Relaxed structures from a DFT study of BuNH2 adsorbed on amorphous HfO2 with 6.7 OH per nm²

They can include metastable forms and reference structures, such as a clean host or a free molecule. Learned potentials proposed many of the starting structures, and made any amorphous part.

A slab (C4H25Hf28NO63), relaxed in r2SCAN+rVV10 with the first 49 atoms held:
121
Lattice="11.0452 0 0 -0.3012 10.8186 0 0 0 34" pbc="T T F"
H 3.936 6.808 5
O 4.146 7.473 5.655
H 0.503 1.544 6.021
H 2.618 3.776 6.006
O 1.034 0.885 6.479
O 1.971 3.436 6.627
H 6.892 8.544 6.691
O 1.544 9.102 6.869
O 9.528 8.735 7.066
Hf 3.057 7.979 7.209
H 4.377 10.627 7.22
O 2.018 6.307 7.3
O 4.565 9.685 7.311
O 6.901 8.257 7.61
Hf -0.088 9.996 7.559
O 10.165 4.413 7.75
Hf 2.333 1.742 7.914
O 4.261 1.958 7.916
Hf 1.026 4.792 7.981
H 6.879 6.044 7.958
O 9.872 0.572 8.287
O 6.962 5.309 8.578
O 7.571 2.533 8.751
Hf 8.725 8.243 8.782
O 1.72 0.124 8.932
Hf 5.617 9.168 9.042
O 1.548 3.061 9.13
Hf 8.717 4.309 9.109
O 3.958 7.954 9.117
Hf 5.618 2.347 9.356
O 9.403 6.454 9.389
O 10.53 9.066 9.431
O 5.564 0.263 9.567
Hf 8.797 1.012 9.78
O 7.66 9.826 9.836
O 0.983 5.385 9.872
O 5.046 4.194 9.951
O 6.887 7.56 9.973
O 9.74 2.813 10.215
Hf 6.206 5.764 10.69
O 1.466 8.172 10.661
Hf 0.733 10.249 10.7
Hf -0.152 6.857 10.828
Hf 0.517 3.438 10.92
O 7.726 4.499 10.956
O 4.279 2.079 11.061
O 6.846 1.814 11.203
Hf 3.387 7.977 11.179
O 5.192 9.052 11.168
O 9.971 0.16 11.244
O 0.99 1.481 11.341
O 4.176 6.113 11.331
O 2.792 10.16 11.542
Hf 5.185 0.302 11.639
O 10.293 5.039 11.593
Hf 4.03 3.996 11.772
O 9.399 8.092 11.794
Hf 7.371 8.721 11.767
O 2.087 3.888 12.158
O 6.737 6.893 12.478
O 6.678 10.468 12.548
Hf 7.48 3.121 12.602
O 5.781 4.259 12.604
O 0.447 9.895 12.722
O 0.387 6.867 12.921
Hf 10.781 1.057 12.97
O 8.854 1.715 13.23
O -0.077 3.152 13.215
O 3.01 8.108 13.249
O 4.379 0.193 13.498
Hf 10.222 5.145 13.578
Hf 10.147 8.581 13.74
Hf 2.238 10.073 13.742
O 8.288 4.667 13.833
H 5.812 4.847 13.925
O 7.949 8.761 13.864
O 3.199 5.219 14.015
O 1.556 1.229 14.078
O 6.538 1.897 14.103
Hf 1.856 3.318 14.145
Hf 7.948 0.161 14.243
O 3.897 2.879 14.255
Hf 7.415 6.692 14.381
Hf 1.918 6.803 14.38
O 9.656 10.506 14.368
O 9.454 6.823 14.623
O 0.74 5.035 14.822
O 5.894 5.279 14.854
O 0.979 8.613 14.872
Hf 4.902 1.314 15.058
O 6.1 10.614 15.648
O 3.115 10.633 15.684
H 10.516 1.996 15.779
H 8.121 2.482 15.778
Hf 4.177 4.667 15.776
H 5.964 9.671 15.855
O 6.6 7.634 15.951
N 8.498 1.604 16.133
O 2.348 3.569 16.241
O 2.946 6.441 16.179
H 6.018 7.12 16.53
H 2.573 10.551 16.473
C 9.869 1.806 16.641
O 5.026 2.771 16.619
H 1.676 4.156 16.607
H 9.983 10.539 16.713
H 7.889 1.329 16.899
H 1.358 1.089 16.961
H 3.155 6.889 17.003
H 9.921 2.693 17.286
C 10.37 0.582 17.38
O 4.885 5.487 17.498
H 4.92 2.72 17.571
H 1.011 9.466 17.562
C 0.776 0.731 17.818
H 5.654 5.116 17.935
H 9.731 0.386 18.251
C 1.049 10.237 18.339
H 0.86 1.511 18.583
H 2.085 10.348 18.671
H 0.476 9.867 19.192

A slab (C4H25Hf28NO63), relaxed in r2SCAN+rVV10 with the first 49 atoms held:
121
Lattice="11.0452 0 0 -0.3012 10.8186 0 0 0 34" pbc="T T F"
H 3.936 6.808 5
O 4.146 7.473 5.655
H 0.503 1.544 6.021
H 2.618 3.776 6.006
O 1.034 0.885 6.479
O 1.971 3.436 6.627
H 6.892 8.544 6.691
O 1.544 9.102 6.869
O 9.528 8.735 7.066
Hf 3.057 7.979 7.209
H 4.377 10.627 7.22
O 2.018 6.307 7.3
O 4.565 9.685 7.311
O 6.901 8.257 7.61
Hf -0.088 9.996 7.559
O 10.165 4.413 7.75
Hf 2.333 1.742 7.914
O 4.261 1.958 7.916
Hf 1.026 4.792 7.981
H 6.879 6.044 7.958
O 9.872 0.572 8.287
O 6.962 5.309 8.578
O 7.571 2.533 8.751
Hf 8.725 8.243 8.782
O 1.72 0.124 8.932
Hf 5.617 9.168 9.042
O 1.548 3.061 9.13
Hf 8.717 4.309 9.109
O 3.958 7.954 9.117
Hf 5.618 2.347 9.356
O 9.403 6.454 9.389
O 10.53 9.066 9.431
O 5.564 0.263 9.567
Hf 8.797 1.012 9.78
O 7.66 9.826 9.836
O 0.983 5.385 9.872
O 5.046 4.194 9.951
O 6.887 7.56 9.973
O 9.74 2.813 10.215
Hf 6.206 5.764 10.69
O 1.466 8.172 10.661
Hf 0.733 10.249 10.7
Hf -0.152 6.857 10.828
Hf 0.517 3.438 10.92
O 7.726 4.499 10.956
O 4.279 2.079 11.061
O 6.846 1.814 11.203
Hf 3.387 7.977 11.179
O 5.192 9.052 11.168
O 9.975 0.159 11.241
O 0.991 1.483 11.341
O 4.175 6.114 11.331
O 2.791 10.163 11.544
Hf 5.187 0.302 11.639
O 10.293 5.038 11.595
Hf 4.03 3.995 11.775
O 9.4 8.093 11.795
Hf 7.372 8.72 11.768
O 2.084 3.89 12.16
O 6.74 6.893 12.479
O 6.682 10.468 12.545
Hf 7.481 3.123 12.599
O 5.783 4.265 12.601
O 0.448 9.897 12.722
O 0.389 6.867 12.92
Hf 10.781 1.057 12.968
O 8.855 1.714 13.216
O -0.078 3.151 13.223
O 3.012 8.108 13.249
O 4.392 0.174 13.504
Hf 10.225 5.146 13.579
Hf 10.148 8.584 13.74
Hf 2.241 10.075 13.741
O 8.292 4.665 13.839
H 5.813 4.853 13.921
O 7.949 8.762 13.866
O 3.199 5.222 14.017
O 1.555 1.227 14.077
O 6.539 1.899 14.093
Hf 1.855 3.317 14.147
Hf 7.945 0.168 14.241
O 3.898 2.879 14.237
Hf 7.419 6.694 14.383
Hf 1.918 6.805 14.38
O 9.655 10.509 14.37
O 9.458 6.826 14.625
O 0.742 5.036 14.825
O 5.894 5.283 14.851
O 0.98 8.616 14.866
Hf 4.903 1.323 15.051
O 6.101 10.625 15.65
H 8.35 2.562 15.692
O 3.1 10.672 15.695
Hf 4.179 4.674 15.775
H 10.593 1.636 15.904
H 5.964 9.684 15.864
O 6.614 7.631 15.96
N 8.518 1.642 16.096
O 2.355 3.562 16.241
O 2.945 6.442 16.18
H 2.493 10.726 16.438
H 6.03 7.119 16.54
H 0.547 10.634 16.535
O 5.03 2.777 16.614
H 1.684 4.149 16.608
C 9.857 1.579 16.711
H 7.805 1.518 16.811
H 9.226 10.291 16.928
H 3.146 6.893 17.004
H 10.033 2.434 17.374
C 10.052 0.271 17.463
O 4.886 5.493 17.496
H 4.895 2.718 17.562
C 0.178 10.713 17.563
H -0.098 8.581 17.765
H 5.652 5.115 17.934
H 1.034 0.706 18.05
H 1.473 9.143 18.324
C 0.411 9.395 18.285
H 9.599 0.334 18.459
H 0.039 9.43 19.312

A slab (C4H25Hf28NO63), relaxed in r2SCAN+rVV10 with the first 49 atoms held:
121
Lattice="11.0452 0 0 -0.3012 10.8186 0 0 0 34" pbc="T T F"
H 3.936 6.808 5
O 4.146 7.473 5.655
H 0.503 1.544 6.021
H 2.618 3.776 6.006
O 1.034 0.885 6.479
O 1.971 3.436 6.627
H 6.892 8.544 6.691
O 1.544 9.102 6.869
O 9.528 8.735 7.066
Hf 3.057 7.979 7.209
H 4.377 10.627 7.22
O 2.018 6.307 7.3
O 4.565 9.685 7.311
O 6.901 8.257 7.61
Hf -0.088 9.996 7.559
O 10.165 4.413 7.75
Hf 2.333 1.742 7.914
O 4.261 1.958 7.916
Hf 1.026 4.792 7.981
H 6.879 6.044 7.958
O 9.872 0.572 8.287
O 6.962 5.309 8.578
O 7.571 2.533 8.751
Hf 8.725 8.243 8.782
O 1.72 0.124 8.932
Hf 5.617 9.168 9.042
O 1.548 3.061 9.13
Hf 8.717 4.309 9.109
O 3.958 7.954 9.117
Hf 5.618 2.347 9.356
O 9.403 6.454 9.389
O 10.53 9.066 9.431
O 5.564 0.263 9.567
Hf 8.797 1.012 9.78
O 7.66 9.826 9.836
O 0.983 5.385 9.872
O 5.046 4.194 9.951
O 6.887 7.56 9.973
O 9.74 2.813 10.215
Hf 6.206 5.764 10.69
O 1.466 8.172 10.661
Hf 0.733 10.249 10.7
Hf -0.152 6.857 10.828
Hf 0.517 3.438 10.92
O 7.726 4.499 10.956
O 4.279 2.079 11.061
O 6.846 1.814 11.203
Hf 3.387 7.977 11.179
O 5.192 9.052 11.168
O 9.975 0.159 11.241
O 0.991 1.483 11.341
O 4.175 6.114 11.331
O 2.791 10.163 11.545
Hf 5.187 0.302 11.639
O 10.293 5.038 11.595
Hf 4.03 3.995 11.775
O 9.4 8.093 11.795
Hf 7.371 8.72 11.768
O 2.084 3.89 12.16
O 6.74 6.893 12.479
O 6.682 10.468 12.545
Hf 7.481 3.123 12.598
O 5.783 4.265 12.601
O 0.449 9.897 12.722
O 0.389 6.867 12.92
Hf 10.781 1.057 12.967
O 8.855 1.714 13.216
O -0.078 3.151 13.223
O 3.012 8.108 13.249
O 4.392 0.173 13.504
Hf 10.225 5.146 13.579
Hf 10.148 8.584 13.74
Hf 2.241 10.075 13.741
O 8.292 4.665 13.839
H 5.813 4.853 13.921
O 7.949 8.762 13.866
O 3.199 5.222 14.016
O 1.555 1.227 14.077
O 6.54 1.899 14.093
Hf 1.855 3.317 14.147
Hf 7.945 0.168 14.241
O 3.898 2.879 14.237
Hf 7.419 6.694 14.383
Hf 1.918 6.805 14.38
O 9.655 10.509 14.369
O 9.458 6.826 14.625
O 0.742 5.035 14.825
O 5.894 5.283 14.851
O 0.98 8.615 14.865
Hf 4.903 1.323 15.051
O 6.102 10.625 15.65
H 8.36 2.562 15.69
O 3.099 10.672 15.695
Hf 4.179 4.673 15.775
H 10.596 1.626 15.909
H 5.965 9.684 15.864
O 6.614 7.631 15.96
N 8.521 1.641 16.096
O 2.355 3.561 16.241
O 2.945 6.442 16.18
H 2.492 10.728 16.439
H 6.031 7.119 16.54
H 0.544 10.623 16.54
O 5.031 2.777 16.614
H 1.684 4.148 16.609
C 9.858 1.569 16.714
H 7.805 1.522 16.808
H 9.217 10.281 16.919
H 3.148 6.891 17.003
H 10.036 2.421 17.382
C 10.044 0.256 17.46
O 4.886 5.493 17.496
H 4.892 2.717 17.561
C 0.168 10.691 17.565
H -0.119 8.558 17.736
H 5.651 5.115 17.934
H 1.024 0.675 18.068
H 1.451 9.105 18.314
C 0.389 9.362 18.272
H 9.587 0.316 18.455
H 0.009 9.385 19.296

A slab (C4H25Hf28NO63), relaxed in r2SCAN+rVV10 with the first 49 atoms held:
121
Lattice="11.0452 0 0 -0.3012 10.8186 0 0 0 34" pbc="T T F"
H 3.936 6.808 5
O 4.146 7.473 5.655
H 0.503 1.544 6.021
H 2.618 3.776 6.006
O 1.034 0.885 6.479
O 1.971 3.436 6.627
H 6.892 8.544 6.691
O 1.544 9.102 6.869
O 9.528 8.735 7.066
Hf 3.057 7.979 7.209
H 4.377 10.627 7.22
O 2.018 6.307 7.3
O 4.565 9.685 7.311
O 6.901 8.257 7.61
Hf -0.088 9.996 7.559
O 10.165 4.413 7.75
Hf 2.333 1.742 7.914
O 4.261 1.958 7.916
Hf 1.026 4.792 7.981
H 6.879 6.044 7.958
O 9.872 0.572 8.287
O 6.962 5.309 8.578
O 7.571 2.533 8.751
Hf 8.725 8.243 8.782
O 1.72 0.124 8.932
Hf 5.617 9.168 9.042
O 1.548 3.061 9.13
Hf 8.717 4.309 9.109
O 3.958 7.954 9.117
Hf 5.618 2.347 9.356
O 9.403 6.454 9.389
O 10.53 9.066 9.431
O 5.564 0.263 9.567
Hf 8.797 1.012 9.78
O 7.66 9.826 9.836
O 0.983 5.385 9.872
O 5.046 4.194 9.951
O 6.887 7.56 9.973
O 9.74 2.813 10.215
Hf 6.206 5.764 10.69
O 1.466 8.172 10.661
Hf 0.733 10.249 10.7
Hf -0.152 6.857 10.828
Hf 0.517 3.438 10.92
O 7.726 4.499 10.956
O 4.279 2.079 11.061
O 6.846 1.814 11.203
Hf 3.387 7.977 11.179
O 5.192 9.052 11.168
O 9.963 0.161 11.252
O 0.984 1.48 11.342
O 4.175 6.112 11.332
O 2.791 10.161 11.541
Hf 5.182 0.299 11.64
O 10.296 5.038 11.589
Hf 4.027 3.997 11.77
O 9.4 8.089 11.796
Hf 7.372 8.723 11.765
O 2.085 3.88 12.163
O 6.728 6.898 12.476
O 6.677 10.466 12.544
Hf 7.48 3.117 12.606
O 5.776 4.244 12.608
O 0.448 9.896 12.722
O 0.394 6.863 12.919
Hf 10.778 1.058 12.978
O -0.083 3.155 13.224
O 3.014 8.107 13.249
O 8.852 1.713 13.252
O 4.381 0.183 13.504
Hf 10.224 5.153 13.571
Hf 10.152 8.584 13.744
Hf 2.236 10.073 13.743
O 8.28 4.707 13.78
H 5.814 4.842 13.925
O 7.95 8.763 13.862
O 3.201 5.211 14.017
O 1.55 1.231 14.079
O 6.548 1.882 14.119
Hf 7.942 0.15 14.247
Hf 1.854 3.317 14.153
O 3.895 2.872 14.272
Hf 7.419 6.692 14.373
Hf 1.924 6.801 14.38
O 9.663 10.503 14.382
O 9.46 6.83 14.625
O 0.738 5.04 14.829
O 5.899 5.273 14.854
O 0.985 8.61 14.865
Hf 4.903 1.307 15.065
O 6.067 10.573 15.627
H 9.591 2.981 15.673
O 3.075 10.665 15.696
H 7.847 3.125 15.754
Hf 4.183 4.658 15.78
H 5.937 9.626 15.82
O 6.6 7.632 15.949
O 2.344 3.574 16.25
O 2.959 6.437 16.179
N 8.599 1.266 16.305
C 8.717 2.737 16.284
H 2.453 10.71 16.426
H 6.024 7.114 16.53
H 9.475 0.847 16.608
O 5.035 2.766 16.623
H 1.68 4.176 16.605
H 7.866 5.189 16.932
H 9.617 5.256 16.878
H 7.889 0.99 16.977
H 3.168 6.893 16.997
C 8.773 4.925 17.494
O 4.905 5.477 17.498
H 4.985 2.73 17.58
C 8.814 3.407 17.643
H 5.676 5.11 17.937
H 9.728 3.101 18.167
H 7.969 3.079 18.265
H 8.721 6.75 18.656
C 8.78 5.673 18.817
H 7.93 5.382 19.441
H 9.69 5.463 19.384

A slab (C4H25Hf28NO63), relaxed in r2SCAN+rVV10 with the first 49 atoms held:
121
Lattice="11.0452 0 0 -0.3012 10.8186 0 0 0 34" pbc="T T F"
H 3.936 6.808 5
O 4.146 7.473 5.655
H 0.503 1.544 6.021
H 2.618 3.776 6.006
O 1.034 0.885 6.479
O 1.971 3.436 6.627
H 6.892 8.544 6.691
O 1.544 9.102 6.869
O 9.528 8.735 7.066
Hf 3.057 7.979 7.209
H 4.377 10.627 7.22
O 2.018 6.307 7.3
O 4.565 9.685 7.311
O 6.901 8.257 7.61
Hf -0.088 9.996 7.559
O 10.165 4.413 7.75
Hf 2.333 1.742 7.914
O 4.261 1.958 7.916
Hf 1.026 4.792 7.981
H 6.879 6.044 7.958
O 9.872 0.572 8.287
O 6.962 5.309 8.578
O 7.571 2.533 8.751
Hf 8.725 8.243 8.782
O 1.72 0.124 8.932
Hf 5.617 9.168 9.042
O 1.548 3.061 9.13
Hf 8.717 4.309 9.109
O 3.958 7.954 9.117
Hf 5.618 2.347 9.356
O 9.403 6.454 9.389
O 10.53 9.066 9.431
O 5.564 0.263 9.567
Hf 8.797 1.012 9.78
O 7.66 9.826 9.836
O 0.983 5.385 9.872
O 5.046 4.194 9.951
O 6.887 7.56 9.973
O 9.74 2.813 10.215
Hf 6.206 5.764 10.69
O 1.466 8.172 10.661
Hf 0.733 10.249 10.7
Hf -0.152 6.857 10.828
Hf 0.517 3.438 10.92
O 7.726 4.499 10.956
O 4.279 2.079 11.061
O 6.846 1.814 11.203
Hf 3.387 7.977 11.179
O 5.192 9.052 11.168
O 9.965 0.173 11.259
O 0.995 1.487 11.347
O 4.18 6.12 11.343
O 2.792 10.188 11.549
Hf 5.147 0.296 11.635
O 10.288 5.045 11.598
Hf 7.384 8.697 11.743
Hf 4.04 3.971 11.814
O 9.411 8.101 11.796
O 2.077 3.964 12.146
O 6.753 6.89 12.469
O 6.699 10.466 12.478
Hf 7.495 3.139 12.58
O 5.812 4.291 12.6
O 0.452 9.914 12.73
O 0.395 6.875 12.921
Hf 10.784 1.067 12.987
O -0.064 3.16 13.202
O 3.01 8.124 13.246
O 8.863 1.741 13.28
O 4.461 0.097 13.536
Hf 10.243 5.157 13.583
O 8.305 4.681 13.847
Hf 10.16 8.608 13.752
O 7.936 8.77 13.844
Hf 2.256 10.094 13.764
H 5.815 4.9 13.905
O 3.877 2.821 13.972
Hf 7.894 0.143 14.137
O 1.543 1.234 14.088
O 6.561 1.899 14.064
Hf 1.872 3.327 14.112
O 3.23 5.248 14.055
Hf 7.444 6.719 14.386
Hf 1.925 6.816 14.375
O 9.614 10.526 14.385
O 9.482 6.844 14.622
O 0.766 5.032 14.821
O 5.9 5.345 14.83
O 0.991 8.641 14.863
Hf 4.885 1.427 15.016
H 7.955 3.594 15.736
O 3.089 10.79 15.705
O 6.213 10.787 15.7
Hf 4.217 4.793 15.829
H 10.348 2.523 15.975
O 6.736 7.604 16.022
H 6.081 9.885 16.037
O 2.487 3.525 16.177
O 2.915 6.519 16.2
H 2.756 0.099 16.417
O 5.152 2.962 16.444
H 0.177 0.123 16.472
H 1.789 4.024 16.62
H 6.146 7.114 16.617
H 6.136 3.129 16.662
N 7.774 3.473 16.734
H 8.338 1.479 16.924
C 10.149 2.674 17.046
H 3.077 7.007 17.01
H 7.978 4.377 17.153
C 8.662 2.451 17.308
H 10.379 3.726 17.258
C 10.968 0.291 17.52
O 4.934 5.682 17.497
H 1.051 2.101 17.744
H 9.662 10.71 17.676
C 0.017 1.771 17.877
H 5.514 5.169 18.065
H 0.3 10.517 18.138
H 8.481 2.42 18.387
H 10.827 1.918 18.937
